Relaxed structures from a DFT study of Al(Me-amd)(CH3)2 adsorbed on Al-terminated θ-CuAl2(001)

They can include metastable forms and reference structures, such as a clean host or a free molecule. Learned potentials proposed many of the starting structures, and made any amorphous part.

A slab (Al65C6Cu24H15N2), relaxed in rev-vdW-DF2 with the first 48 atoms held:
112
Lattice="12.0884 0 0 0 12.0884 0 0 0 25" pbc="T T F"
Al 3.979 0.957 6
Al 10.023 0.957 6
Al 0.957 2.065 6
Al 7.001 2.065 6
Al 5.088 3.979 6
Al 11.132 3.979 6
Al 2.065 5.088 6
Al 8.11 5.088 6
Al 3.979 7.001 6
Al 10.023 7.001 6
Al 0.957 8.11 6
Al 7.001 8.11 6
Al 5.088 10.023 6
Al 11.132 10.023 6
Al 2.065 11.132 6
Al 8.11 11.132 6
Cu 0 0 7.218
Cu 6.044 0 7.218
Cu 3.022 3.022 7.218
Cu 9.066 3.022 7.218
Cu 0 6.044 7.218
Cu 6.044 6.044 7.218
Cu 3.022 9.066 7.218
Cu 9.066 9.066 7.218
Al 2.065 0.957 8.435
Al 8.11 0.957 8.435
Al 5.088 2.065 8.435
Al 11.132 2.065 8.435
Al 0.957 3.979 8.435
Al 7.001 3.979 8.435
Al 3.979 5.088 8.435
Al 10.023 5.088 8.435
Al 2.065 7.001 8.435
Al 8.11 7.001 8.435
Al 5.088 8.11 8.435
Al 11.132 8.11 8.435
Al 0.957 10.023 8.435
Al 7.001 10.023 8.435
Al 3.979 11.132 8.435
Al 10.023 11.132 8.435
Cu 0 0 9.653
Cu 6.044 0 9.653
Cu 3.022 3.022 9.653
Cu 9.066 3.022 9.653
Cu 0 6.044 9.653
Cu 6.044 6.044 9.653
Cu 3.022 9.066 9.653
Cu 9.066 9.066 9.653
Al 3.972 0.933 10.813
Al 10.016 0.928 10.799
Al 0.944 2.064 10.815
Al 5.108 3.958 10.805
Al 11.148 3.959 10.797
Al 2.076 5.091 10.813
Al 8.127 5.087 10.812
Al 3.97 6.991 10.81
Al 10.02 6.995 10.783
Al 0.9 8.138 10.811
Al 6.983 8.137 10.809
Al 5.087 10.016 10.8
Al 2.067 11.131 10.825
Al 8.134 11.133 10.801
Al 7.009 2.057 10.857
Al 11.1 10.032 10.894
Cu 6.066 0.015 12.124
Cu 3.017 3.005 12.109
Cu 9.048 2.986 12.131
Cu 6.036 6.051 12.115
Cu 12.086 6.061 12.13
Cu 2.985 9.062 12.126
Cu 12.077 12.067 12.123
Cu 9.088 9.07 12.169
Al 2.173 6.893 13.018
Al 8.114 6.917 13.043
Al 0.83 9.883 13.018
Al 8.285 0.763 13.067
Al 2.119 0.894 13.079
Al 5.104 2.095 13.106
Al 11.159 2.091 13.076
Al 0.932 3.939 13.098
Al 6.955 3.953 13.107
Al 4.002 5.043 13.135
Al 10.008 5.031 13.09
Al 5.104 8.16 13.093
Al 6.958 10.01 13.074
Al 3.986 11.13 13.115
Al 10.76 7.725 13.386
Al 10.145 11.015 13.43
C 0.018 9.557 14.941
N 11.325 8.245 15.177
N 10.979 10.567 15.191
H 0.064 0.274 15.361
H 0.845 6.814 15.355
H 7.738 8.173 15.508
H 1.957 8.938 15.678
H 1.705 10.68 15.711
H 7.566 9.915 15.764
C 12.033 7.161 15.896
C 1.206 9.715 15.889
C 11.366 11.807 15.902
H 10.48 0.37 15.966
H 11.351 6.3 15.973
C 8.07 9.008 16.147
Al 10.024 9.242 16.298
H 0.238 7.463 16.911
H 11.716 11.603 16.925
H 0.939 9.658 16.955
H 7.652 8.824 17.152
C 10.561 9.286 18.202
H 11.617 9.457 18.456
H 10.267 8.336 18.683
H 9.978 10.069 18.719

A slab (Al65C6Cu24H15N2), relaxed in rev-vdW-DF2 with the first 48 atoms held:
112
Lattice="12.0884 0 0 0 12.0884 0 0 0 25" pbc="T T F"
Al 3.979 0.957 6
Al 10.023 0.957 6
Al 0.957 2.065 6
Al 7.001 2.065 6
Al 5.088 3.979 6
Al 11.132 3.979 6
Al 2.065 5.088 6
Al 8.11 5.088 6
Al 3.979 7.001 6
Al 10.023 7.001 6
Al 0.957 8.11 6
Al 7.001 8.11 6
Al 5.088 10.023 6
Al 11.132 10.023 6
Al 2.065 11.132 6
Al 8.11 11.132 6
Cu 0 0 7.218
Cu 6.044 0 7.218
Cu 3.022 3.022 7.218
Cu 9.066 3.022 7.218
Cu 0 6.044 7.218
Cu 6.044 6.044 7.218
Cu 3.022 9.066 7.218
Cu 9.066 9.066 7.218
Al 2.065 0.957 8.435
Al 8.11 0.957 8.435
Al 5.088 2.065 8.435
Al 11.132 2.065 8.435
Al 0.957 3.979 8.435
Al 7.001 3.979 8.435
Al 3.979 5.088 8.435
Al 10.023 5.088 8.435
Al 2.065 7.001 8.435
Al 8.11 7.001 8.435
Al 5.088 8.11 8.435
Al 11.132 8.11 8.435
Al 0.957 10.023 8.435
Al 7.001 10.023 8.435
Al 3.979 11.132 8.435
Al 10.023 11.132 8.435
Cu 0 0 9.653
Cu 6.044 0 9.653
Cu 3.022 3.022 9.653
Cu 9.066 3.022 9.653
Cu 0 6.044 9.653
Cu 6.044 6.044 9.653
Cu 3.022 9.066 9.653
Cu 9.066 9.066 9.653
Al 10.021 0.965 10.803
Al 6.98 2.074 10.777
Al 5.073 3.946 10.813
Al 11.14 3.937 10.799
Al 2.1 5.107 10.782
Al 3.978 6.989 10.807
Al 9.973 7 10.8
Al 6.99 8.108 10.809
Al 0.943 8.15 10.782
Al 5.099 10.012 10.81
Al 11.136 10.016 10.805
Al 2.119 11.182 10.765
Al 8.117 11.161 10.824
Al 4.006 1.022 10.936
Al 8.086 5.064 10.862
Al 0.97 2.054 10.954
Cu 6.042 5.989 12.133
Cu 12.037 6.147 12.069
Cu 3.049 9.046 12.092
Cu 9.057 9.092 12.118
Cu 12.07 12.044 12.075
Cu 6.03 12.078 12.127
Cu 9.094 3.033 12.156
Cu 3.002 2.97 12.357
Al 0.798 4.117 12.933
Al 6.78 3.729 13.028
Al 9.918 5.22 13.026
Al 3.868 11.163 13.031
Al 8.09 0.976 13.113
Al 3.936 5.17 13.095
Al 2.063 7.006 13.058
Al 5.122 8.092 13.107
Al 11.17 8.225 13.092
Al 1.004 10.017 13.093
Al 6.952 9.972 13.095
Al 9.963 11.175 13.087
Al 8.067 7.046 13.153
Al 1.93 0.817 13.28
Al 10.999 1.83 13.257
Al 5.002 1.755 13.61
N 0.647 3.733 14.806
Al 2.52 3.098 14.929
N 1.345 1.498 15.046
C 0.064 2.328 14.968
H 0.732 5.716 15.481
H 5.498 0.242 15.607
C 5.03 1.241 15.573
H 11.199 5.004 15.603
C 0.188 4.79 15.722
H 0.567 11.787 15.9
H 2.329 11.974 15.972
C 1.378 0.43 16.062
H 4.093 1.172 16.144
H 5.688 1.944 16.106
H 10.403 2.861 16.117
C 11.277 2.199 16.207
H 10.889 1.175 16.292
H 4.511 4.024 16.344
C 3.426 3.909 16.482
H 3.006 4.909 16.673
H 0.385 4.544 16.776
H 1.302 0.823 17.088
H 11.8 2.447 17.147
H 3.273 3.298 17.388

A slab (Al65C6Cu24H15N2), relaxed in rev-vdW-DF2 with the first 48 atoms held:
112
Lattice="12.0884 0 0 0 12.0884 0 0 0 25" pbc="T T F"
Al 3.979 0.957 6
Al 10.023 0.957 6
Al 0.957 2.065 6
Al 7.001 2.065 6
Al 5.088 3.979 6
Al 11.132 3.979 6
Al 2.065 5.088 6
Al 8.11 5.088 6
Al 3.979 7.001 6
Al 10.023 7.001 6
Al 0.957 8.11 6
Al 7.001 8.11 6
Al 5.088 10.023 6
Al 11.132 10.023 6
Al 2.065 11.132 6
Al 8.11 11.132 6
Cu 0 0 7.218
Cu 6.044 0 7.218
Cu 3.022 3.022 7.218
Cu 9.066 3.022 7.218
Cu 0 6.044 7.218
Cu 6.044 6.044 7.218
Cu 3.022 9.066 7.218
Cu 9.066 9.066 7.218
Al 2.065 0.957 8.435
Al 8.11 0.957 8.435
Al 5.088 2.065 8.435
Al 11.132 2.065 8.435
Al 0.957 3.979 8.435
Al 7.001 3.979 8.435
Al 3.979 5.088 8.435
Al 10.023 5.088 8.435
Al 2.065 7.001 8.435
Al 8.11 7.001 8.435
Al 5.088 8.11 8.435
Al 11.132 8.11 8.435
Al 0.957 10.023 8.435
Al 7.001 10.023 8.435
Al 3.979 11.132 8.435
Al 10.023 11.132 8.435
Cu 0 0 9.653
Cu 6.044 0 9.653
Cu 3.022 3.022 9.653
Cu 9.066 3.022 9.653
Cu 0 6.044 9.653
Cu 6.044 6.044 9.653
Cu 3.022 9.066 9.653
Cu 9.066 9.066 9.653
Al 3.957 0.948 10.801
Al 10.025 0.931 10.812
Al 0.964 2.065 10.816
Al 6.989 2.078 10.813
Al 11.165 3.955 10.795
Al 2.066 5.115 10.788
Al 8.12 5.109 10.799
Al 3.952 6.999 10.789
Al 10.037 7.017 10.829
Al 7.004 8.102 10.817
Al 5.115 9.99 10.795
Al 11.175 9.981 10.801
Al 2.051 11.119 10.823
Al 8.133 11.129 10.809
Al 5.084 3.982 10.853
Al 0.952 8.118 10.917
Cu 9.08 2.998 12.112
Cu 3.039 3.058 12.133
Cu 6.007 6.026 12.131
Cu 12.077 6.057 12.115
Cu 3.02 9.076 12.112
Cu 6.065 12.077 12.111
Cu 9.104 9.034 12.157
Cu 0.03 12.051 12.155
Al 9.963 5.104 13.025
Al 3.752 5.313 13.04
Al 3.962 11.193 13.022
Al 8.188 0.874 13.06
Al 2.108 0.962 13.1
Al 5.132 2.083 13.098
Al 11.202 2.111 13.075
Al 6.99 3.939 13.099
Al 0.961 3.997 13.107
Al 8.104 6.952 13.099
Al 5.085 8.111 13.101
Al 6.966 9.964 13.083
Al 10.041 11.111 13.075
Al 11.093 8.042 13.315
Al 1.078 10.094 13.337
Al 1.877 7.194 13.38
N 11.638 7.894 15.242
C 1.092 7.986 15.156
N 1.232 9.52 15.26
H 11.42 5.766 15.461
H 3.367 9.677 15.463
H 10.711 11.925 15.468
H 9.36 10.779 15.655
H 10.01 6.747 15.927
C 11.109 6.708 15.949
C 2.437 10.006 15.964
H 2.427 11.105 15.96
C 10.351 11.059 16.051
H 1.626 6.156 16.177
H 2.899 7.367 16.168
C 1.812 7.236 16.278
Al 11.638 9.572 16.285
H 11.432 6.68 17.001
H 2.467 9.664 17.01
H 10.16 11.448 17.069
H 1.53 7.541 17.297
C 11.826 9.28 18.235
H 0.306 8.418 18.612
H 10.813 9.208 18.67
H 0.187 10.182 18.689

A slab (Al65C6Cu24H15N2), relaxed in rev-vdW-DF2 with the first 48 atoms held:
112
Lattice="12.0884 0 0 0 12.0884 0 0 0 25" pbc="T T F"
Al 3.979 0.957 6
Al 10.023 0.957 6
Al 0.957 2.065 6
Al 7.001 2.065 6
Al 5.088 3.979 6
Al 11.132 3.979 6
Al 2.065 5.088 6
Al 8.11 5.088 6
Al 3.979 7.001 6
Al 10.023 7.001 6
Al 0.957 8.11 6
Al 7.001 8.11 6
Al 5.088 10.023 6
Al 11.132 10.023 6
Al 2.065 11.132 6
Al 8.11 11.132 6
Cu 0 0 7.218
Cu 6.044 0 7.218
Cu 3.022 3.022 7.218
Cu 9.066 3.022 7.218
Cu 0 6.044 7.218
Cu 6.044 6.044 7.218
Cu 3.022 9.066 7.218
Cu 9.066 9.066 7.218
Al 2.065 0.957 8.435
Al 8.11 0.957 8.435
Al 5.088 2.065 8.435
Al 11.132 2.065 8.435
Al 0.957 3.979 8.435
Al 7.001 3.979 8.435
Al 3.979 5.088 8.435
Al 10.023 5.088 8.435
Al 2.065 7.001 8.435
Al 8.11 7.001 8.435
Al 5.088 8.11 8.435
Al 11.132 8.11 8.435
Al 0.957 10.023 8.435
Al 7.001 10.023 8.435
Al 3.979 11.132 8.435
Al 10.023 11.132 8.435
Cu 0 0 9.653
Cu 6.044 0 9.653
Cu 3.022 3.022 9.653
Cu 9.066 3.022 9.653
Cu 0 6.044 9.653
Cu 6.044 6.044 9.653
Cu 3.022 9.066 9.653
Cu 9.066 9.066 9.653
Al 10.01 0.938 10.813
Al 3.98 0.957 10.841
Al 0.96 2.06 10.819
Al 6.984 2.11 10.763
Al 5.097 3.998 10.81
Al 11.158 3.953 10.79
Al 2.083 5.113 10.77
Al 9.972 6.964 10.765
Al 0.921 8.128 10.787
Al 5.117 10.006 10.776
Al 11.113 10.005 10.829
Al 2.074 11.146 10.82
Al 8.111 11.13 10.807
Al 8.06 5.084 10.888
Al 3.992 7.017 10.864
Al 6.992 8.085 10.869
Cu 6.039 0.063 12.098
Cu 3.049 2.976 12.125
Cu 9.085 3.031 12.113
Cu 0.006 6.031 12.075
Cu 9.027 9.043 12.146
Cu 2.986 9.077 12.116
Cu 12.076 12.063 12.131
Cu 5.999 6.061 12.323
Al 8.135 0.947 13.048
Al 5.305 2.277 13.03
Al 3.767 5.098 13.028
Al 10.014 5.172 12.994
Al 6.931 10.044 13.043
Al 2.087 0.893 13.115
Al 11.193 2.102 13.085
Al 0.963 3.959 13.09
Al 1.998 7.025 13.092
Al 11.068 8.029 13.135
Al 0.837 9.92 13.074
Al 3.974 11.166 13.079
Al 9.966 11.155 13.11
Al 8.134 7.002 13.248
Al 5.011 8.295 13.203
Al 7.228 4.078 13.409
Al 5.603 6.276 14.87
H 4.403 9.039 15.247
N 7.874 4.413 15.299
N 7.55 6.715 15.363
H 7.709 2.342 15.524
C 4.579 7.984 15.523
H 7.264 8.778 15.607
H 3.595 7.561 15.778
H 9.34 2.961 15.868
C 8.112 5.566 15.893
C 8.264 3.175 15.983
H 5.175 3.94 16.036
H 8.892 8.241 16.05
C 7.824 7.97 16.095
C 4.976 4.997 16.266
H 3.89 5.104 16.418
H 5.174 8.055 16.452
H 9.721 6.485 16.953
H 8 3.202 17.051
C 8.994 5.673 17.101
H 5.467 5.232 17.23
H 7.511 7.912 17.15
H 9.548 4.75 17.287
H 8.411 5.922 18.003

A slab (Al65C6Cu24H15N2), relaxed in rev-vdW-DF2 with the first 48 atoms held:
112
Lattice="12.0884 0 0 0 12.0884 0 0 0 25" pbc="T T F"
Al 3.979 0.957 6
Al 10.023 0.957 6
Al 0.957 2.065 6
Al 7.001 2.065 6
Al 5.088 3.979 6
Al 11.132 3.979 6
Al 2.065 5.088 6
Al 8.11 5.088 6
Al 3.979 7.001 6
Al 10.023 7.001 6
Al 0.957 8.11 6
Al 7.001 8.11 6
Al 5.088 10.023 6
Al 11.132 10.023 6
Al 2.065 11.132 6
Al 8.11 11.132 6
Cu 0 0 7.218
Cu 6.044 0 7.218
Cu 3.022 3.022 7.218
Cu 9.066 3.022 7.218
Cu 0 6.044 7.218
Cu 6.044 6.044 7.218
Cu 3.022 9.066 7.218
Cu 9.066 9.066 7.218
Al 2.065 0.957 8.435
Al 8.11 0.957 8.435
Al 5.088 2.065 8.435
Al 11.132 2.065 8.435
Al 0.957 3.979 8.435
Al 7.001 3.979 8.435
Al 3.979 5.088 8.435
Al 10.023 5.088 8.435
Al 2.065 7.001 8.435
Al 8.11 7.001 8.435
Al 5.088 8.11 8.435
Al 11.132 8.11 8.435
Al 0.957 10.023 8.435
Al 7.001 10.023 8.435
Al 3.979 11.132 8.435
Al 10.023 11.132 8.435
Cu 0 0 9.653
Cu 6.044 0 9.653
Cu 3.022 3.022 9.653
Cu 9.066 3.022 9.653
Cu 0 6.044 9.653
Cu 6.044 6.044 9.653
Cu 3.022 9.066 9.653
Cu 9.066 9.066 9.653
Al 3.988 0.948 10.816
Al 10.029 0.959 10.808
Al 0.947 2.087 10.814
Al 6.99 2.078 10.821
Al 5.107 3.979 10.822
Al 11.132 3.983 10.849
Al 2.082 5.105 10.81
Al 8.114 5.117 10.782
Al 3.977 6.998 10.82
Al 10.002 7.005 10.783
Al 0.944 8.114 10.815
Al 5.117 10.002 10.799
Al 11.153 10.011 10.804
Al 8.131 11.145 10.805
Al 2.087 11.153 10.802
Al 7.015 8.117 10.859
Cu 0.036 0.013 12.109
Cu 3.04 3.035 12.118
Cu 9.074 3.067 12.133
Cu 12.079 6.037 12.126
Cu 2.993 9.075 12.102
Cu 9.07 9.088 12.116
Cu 6.086 6.088 12.158
Cu 6.091 12.04 12.174
Al 8.22 0.931 13.04
Al 9.825 5.31 13.001
Al 5.134 8.23 12.999
Al 2.129 0.935 13.091
Al 5.124 2.083 13.106
Al 11.165 2.088 13.116
Al 0.936 3.941 13.102
Al 6.964 3.96 13.093
Al 3.972 5.131 13.106
Al 2.092 6.967 13.101
Al 11.145 8.123 13.101
Al 0.912 9.993 13.095
Al 3.955 11.151 13.076
Al 10.085 11.154 13.099
Al 7.181 10.108 13.316
Al 8.002 7.231 13.392
N 8.048 7.672 15.343
Al 5.308 9.242 15.443
N 7.336 9.909 15.385
H 8.081 5.599 15.639
H 6.817 11.935 15.569
H 4.463 11.807 15.799
C 8.034 8.848 15.944
H 8.501 11.595 16.015
C 7.469 11.214 16.078
C 8.436 6.503 16.153
H 3.224 10.591 16.154
C 4.306 10.795 16.201
H 9.53 6.41 16.255
H 5.498 6.734 16.262
C 5.129 7.687 16.668
H 4.053 7.556 16.876
H 7.969 6.537 17.148
H 7.156 11.156 17.131
C 8.71 9.055 17.271
H 9.271 9.997 17.267
H 4.576 10.823 17.274
H 9.405 8.243 17.5
H 5.618 7.862 17.644
H 7.968 9.119 18.085
